Relaxed structures: Pnma YAlO3(100) on Fd-3m La2Hf2O7(110)

2 cells of YAlO3(100) on 1 of La2Hf2O7(110), with [010] along [1-10]; the film is strained by +3.9% and +3.2% in the plane and −2.3% along its normal. The learned potential PET-MAD placed the film on the substrate, for up to three pairs of terminations. DFT then relaxed up to 6 Å on each side of the interface, with the rest of the substrate held and the rest of the film rigid, and the same atoms of each slab alone.

The interface (28 Al, 20 Hf, 20 La, 154 O and 28 Y atoms), relaxed in r2SCAN+rVV10:
250
Lattice="7.5917 0 0 0 10.7363 0 0 0 51.2" pbc="T T F"
O 1.687 8.109 6.715
O 5.905 8.106 6.72
La 3.79 9.571 6.925
Hf 7.59 9.229 7.059
O 1.476 0.012 7.276
O 6.118 0.011 7.274
O 3.797 0.723 8.553
La 1.924 6.697 8.687
La 5.668 6.697 8.685
O 3.793 8.301 8.742
O 0 2.124 8.806
O 3.796 5.185 8.796
O 0.001 5.505 8.823
Hf 1.805 1.203 8.876
Hf 5.788 1.2 8.876
O 0.002 8.545 8.87
O 2.256 2.701 10.241
O 5.335 2.703 10.238
O 1.581 10.7 10.378
O 6.01 10.699 10.38
La 7.59 4.045 10.541
Hf 3.795 4.097 10.567
Hf 0 9.323 10.768
La 3.795 9.255 10.782
O 2.236 5.364 11.064
O 5.355 5.362 11.066
O 1.579 8.074 11.054
O 6.014 8.072 11.052
O 3.796 0 12.588
La 1.898 1.342 12.588
La 5.694 1.342 12.588
O 0 2.684 12.588
O 3.796 3.165 12.588
O 0 5.849 12.588
Hf 1.898 6.71 12.588
Hf 5.694 6.71 12.588
O 3.796 7.572 12.588
O 0 10.256 12.588
O 2.238 5.368 14.146
O 5.354 5.368 14.146
O 1.558 8.052 14.146
O 6.034 8.052 14.146
La 0 4.026 14.485
Hf 3.796 4.026 14.485
Hf 0 9.394 14.485
La 3.796 9.394 14.485
O 1.558 0 14.825
O 6.034 0 14.825
O 2.238 2.684 14.825
O 5.354 2.684 14.825
O 3.796 0.481 16.383
Hf 1.898 1.342 16.383
Hf 5.694 1.342 16.383
O 0 2.203 16.383
O 3.796 4.887 16.383
O 0 5.368 16.383
La 1.898 6.71 16.383
La 5.694 6.71 16.383
O 3.796 8.052 16.383
O 0 8.533 16.383
O 1.558 0 17.941
O 6.034 0 17.941
O 2.238 2.684 17.941
O 5.354 2.684 17.941
La 0 4.026 18.281
Hf 3.796 4.026 18.281
Hf 0 9.394 18.281
La 3.796 9.394 18.281
O 2.238 5.368 18.621
O 5.354 5.368 18.621
O 1.558 8.052 18.621
O 6.034 8.052 18.621
La 5.627 1.399 20.098
La 1.87 1.341 20.156
O 7.582 2.712 20.211
O 3.732 3.212 20.192
O 0.014 5.823 20.171
Hf 1.883 6.697 20.176
Hf 5.734 6.674 20.183
O 3.82 7.515 20.188
O 0.085 10.249 20.207
O 3.726 10.67 20.215
O 1.546 8.211 21.509
O 6.074 8.075 21.697
O 5.37 5.376 21.761
O 2.242 5.453 21.821
La 3.832 9.086 21.994
O 5.891 0.073 22.061
Hf 3.784 4.12 22.144
Hf 7.579 9.336 22.093
La 7.58 4.122 22.166
O 5.303 2.698 22.309
O 2.178 2.764 22.489
O 1.569 10.723 22.605
Hf 5.723 1.249 23.626
O 7.464 2.225 23.84
Hf 1.761 1.398 23.895
O 0.442 8.343 23.976
O 3.882 4.872 24.06
O 0.075 5.355 24.142
O 3.899 7.925 24.093
O 3.78 1.016 24.362
La 2.074 6.414 24.439
O 6.134 10.14 24.448
La 5.674 6.284 24.506
O 0.881 0.554 25.605
Hf 0.083 9.402 25.587
La 4.102 9.68 25.669
O 1.753 8.307 26.431
O 6.354 8.169 26.511
O 5.837 5.507 26.947
O 2.404 5.549 26.954
O 5.807 0.074 27.083
O 2.744 0.089 27.249
Y 0.337 6.629 27.677
Y 0.456 1.083 27.772
O 4.151 3.516 27.909
O 4.138 8.68 28.02
Al 2.322 4.081 28.058
Al 5.982 4.068 28.06
O 0.357 4.314 28.09
Al 2.281 9.226 28.08
Al 5.982 9.23 28.113
O 0.344 9.679 28.136
Y 4.135 6.451 28.202
Y 4.245 1.287 28.26
O 1.954 2.367 28.921
O 6.383 2.359 28.882
O 1.858 7.658 29.1
O 6.436 7.685 29.132
O 2.606 5.026 29.576
O 5.702 5.026 29.576
O 5.707 10.34 29.62
O 2.492 10.275 29.686
Y 0.356 3.814 30.348
Y 0.366 9.188 30.411
O 4.155 1.654 30.514
O 4.146 7.009 30.517
Al 2.26 1.166 30.621
Al 6.048 1.165 30.633
Al 2.236 6.565 30.619
Al 6.059 6.571 30.625
O 0.344 0.799 30.66
O 0.355 6.069 30.755
Y 4.131 9.245 30.83
Y 4.149 3.942 30.868
O 6.377 2.759 31.648
O 1.921 2.756 31.651
O 1.908 8.106 31.717
O 6.397 8.108 31.724
O 2.607 5.426 32.135
O 5.693 5.428 32.136
O 2.568 0.102 32.169
O 5.734 0.091 32.157
Y 0.352 1.243 33.001
Y 0.352 6.611 33.001
O 4.151 3.414 33.11
O 4.151 8.782 33.11
Al 2.252 3.875 33.214
Al 6.048 3.875 33.215
Al 2.252 9.243 33.214
Al 6.048 9.243 33.215
O 0.354 4.336 33.316
O 0.354 9.704 33.316
Y 4.152 1.14 33.424
Y 4.152 6.508 33.424
O 1.907 2.319 34.301
O 6.394 2.317 34.302
O 1.907 7.687 34.301
O 6.394 7.685 34.302
O 2.599 5.001 34.717
O 5.702 5.003 34.717
O 2.599 10.369 34.717
O 5.702 10.371 34.717
Y 0.356 3.822 35.597
Y 0.356 9.19 35.597
O 4.15 1.651 35.703
O 4.15 7.019 35.703
Al 2.253 1.189 35.806
Al 6.048 1.19 35.806
Al 2.253 6.557 35.806
Al 6.048 6.559 35.806
O 0.356 0.729 35.908
O 0.356 6.097 35.908
Y 4.148 3.928 36.018
Y 4.148 9.296 36.018
O 1.907 2.748 36.894
O 6.396 2.746 36.897
O 1.907 8.116 36.894
O 6.396 8.114 36.897
O 2.599 0.063 37.311
O 5.702 0.065 37.311
O 2.599 5.431 37.311
O 5.702 5.433 37.311
Y 0.352 1.243 38.188
Y 0.352 6.611 38.188
O 4.151 3.414 38.297
O 4.151 8.782 38.297
Al 2.252 3.875 38.401
Al 6.048 3.875 38.401
Al 2.252 9.243 38.401
Al 6.048 9.243 38.401
O 0.354 4.336 38.502
O 0.354 9.704 38.502
Y 4.152 1.14 38.61
Y 4.152 6.508 38.61
O 1.907 2.319 39.488
O 6.394 2.317 39.489
O 1.907 7.687 39.488
O 6.394 7.685 39.489
O 2.597 5.021 39.911
O 5.703 5.021 39.911
O 2.597 10.389 39.911
O 5.703 10.389 39.911
Y 0.354 3.841 40.762
Y 0.354 9.209 40.762
Al 2.222 1.185 41.021
Al 6.079 1.186 41.022
O 4.15 1.63 40.973
Al 2.222 6.553 41.021
Al 6.079 6.554 41.022
O 4.15 6.998 40.973
O 0.354 0.726 41.112
O 0.354 6.094 41.112
Y 4.15 3.989 41.24
Y 4.15 9.357 41.24
O 1.908 2.767 41.989
O 6.392 2.769 41.988
O 1.908 8.135 41.989
O 6.392 8.137 41.988
O 2.554 0.042 42.609
O 5.745 0.043 42.608
O 2.554 5.41 42.609
O 5.745 5.411 42.608
Y 0.356 1.223 43.501
O 4.15 3.591 43.486
Al 2.144 3.73 43.506
Al 6.158 3.731 43.505
Y 0.356 6.591 43.501
O 4.15 8.959 43.486
Al 2.144 9.098 43.506
Al 6.158 9.099 43.505
Y 4.15 1.41 43.743
O 0.355 4.322 43.724
Y 4.15 6.778 43.743
O 0.355 9.69 43.724
O 2.138 2.191 44.493
O 6.164 2.191 44.49
O 2.138 7.559 44.493
O 6.164 7.559 44.49

The strained slab of Pnma YAlO3(100) alone (28 Al, 84 O and 28 Y atoms), relaxed in r2SCAN+rVV10:
140
Lattice="7.5917 0 0 0 10.7363 0 0 0 30.72" pbc="T T F"
O 2.373 0.186 6.698
O 5.929 0.186 6.698
O 2.373 5.554 6.698
O 5.928 5.555 6.698
Y 0.355 0.973 7.44
Y 0.355 6.34 7.442
O 4.151 3.435 7.452
O 4.151 8.805 7.453
Y 4.151 1.17 7.662
Al 2.367 4.023 7.675
Al 5.934 4.024 7.675
O 0.354 4.16 7.688
Y 4.151 6.54 7.661
Al 2.366 9.392 7.676
Al 5.935 9.392 7.675
O 0.354 9.529 7.69
O 1.957 2.342 8.55
O 6.344 2.342 8.551
O 1.957 7.71 8.55
O 6.344 7.71 8.55
O 2.589 4.976 9.198
O 5.711 4.976 9.198
O 2.589 10.344 9.198
O 5.711 10.345 9.198
Y 0.355 3.775 9.929
Y 0.355 9.146 9.931
O 4.151 1.651 10.053
Al 6.017 6.567 10.15
O 4.151 7.018 10.053
O 0.355 0.763 10.168
Al 2.285 1.199 10.151
Al 6.017 1.2 10.15
O 0.355 6.13 10.166
Al 2.284 6.567 10.151
Y 4.15 3.899 10.413
Y 4.15 9.266 10.413
O 1.915 2.74 11.235
O 6.387 2.739 11.236
O 1.915 8.108 11.235
O 6.387 8.107 11.236
O 2.577 0.085 11.702
O 5.725 0.085 11.702
O 2.578 5.453 11.702
O 5.725 5.453 11.702
Y 0.353 1.241 12.545
Y 0.353 6.609 12.545
O 4.152 3.412 12.654
O 4.152 8.78 12.654
Al 2.252 3.873 12.758
Al 6.048 3.873 12.758
Al 2.252 9.241 12.758
Al 6.048 9.241 12.758
O 0.354 4.333 12.86
O 0.354 9.702 12.86
Y 4.153 1.138 12.968
Y 4.153 6.506 12.968
O 1.908 2.317 13.845
O 6.395 2.315 13.846
O 1.908 7.685 13.845
O 6.395 7.683 13.846
O 2.599 4.999 14.261
O 5.702 5 14.261
O 2.599 10.367 14.261
O 5.702 10.369 14.261
Y 0.357 3.82 15.141
Y 0.357 9.188 15.141
O 4.151 1.649 15.247
O 4.151 7.017 15.247
Al 2.253 1.187 15.35
Al 6.049 1.188 15.35
Al 2.253 6.555 15.35
Al 6.049 6.557 15.35
O 0.356 0.727 15.452
O 0.356 6.095 15.452
Y 4.148 3.926 15.562
Y 4.148 9.294 15.562
O 1.907 2.746 16.438
O 6.396 2.744 16.441
O 1.907 8.114 16.438
O 6.396 8.112 16.441
O 2.599 0.061 16.855
O 5.703 0.063 16.855
O 2.599 5.429 16.855
O 5.703 5.431 16.855
Y 0.353 1.241 17.732
Y 0.353 6.609 17.732
O 4.152 3.412 17.841
O 4.152 8.78 17.841
Al 2.252 3.873 17.944
Al 6.048 3.873 17.945
Al 2.252 9.241 17.944
Al 6.048 9.241 17.945
O 0.354 4.333 18.046
O 0.354 9.702 18.046
Y 4.153 1.138 18.154
Y 4.153 6.506 18.154
O 1.908 2.317 19.032
O 6.395 2.315 19.033
O 1.908 7.685 19.032
O 6.395 7.683 19.033
O 2.597 5.019 19.455
O 5.703 5.019 19.455
O 2.597 10.387 19.455
O 5.703 10.387 19.455
Y 0.355 3.839 20.306
Y 0.355 9.207 20.306
O 4.151 1.628 20.517
O 4.151 6.996 20.517
Al 2.223 1.183 20.565
Al 6.079 1.183 20.566
Al 2.223 6.551 20.565
Al 6.079 6.552 20.566
O 0.355 0.724 20.656
O 0.355 6.092 20.656
Y 4.15 3.987 20.784
Y 4.15 9.355 20.784
O 1.908 2.765 21.533
O 6.392 2.767 21.532
O 1.908 8.133 21.533
O 6.392 8.135 21.532
O 2.554 0.04 22.152
O 5.746 0.041 22.152
O 2.554 5.408 22.152
O 5.746 5.409 22.152
Y 0.356 1.221 23.045
O 4.15 3.588 23.029
Al 6.159 3.728 23.049
Y 0.356 6.589 23.045
O 4.15 8.957 23.029
Al 6.159 9.097 23.049
Al 2.144 3.728 23.05
Al 2.144 9.096 23.05
Y 4.151 1.408 23.287
O 0.355 4.32 23.268
Y 4.151 6.776 23.287
O 0.355 9.688 23.268
O 2.138 2.189 24.037
O 6.165 2.188 24.034
O 2.138 7.557 24.037
O 6.165 7.557 24.034
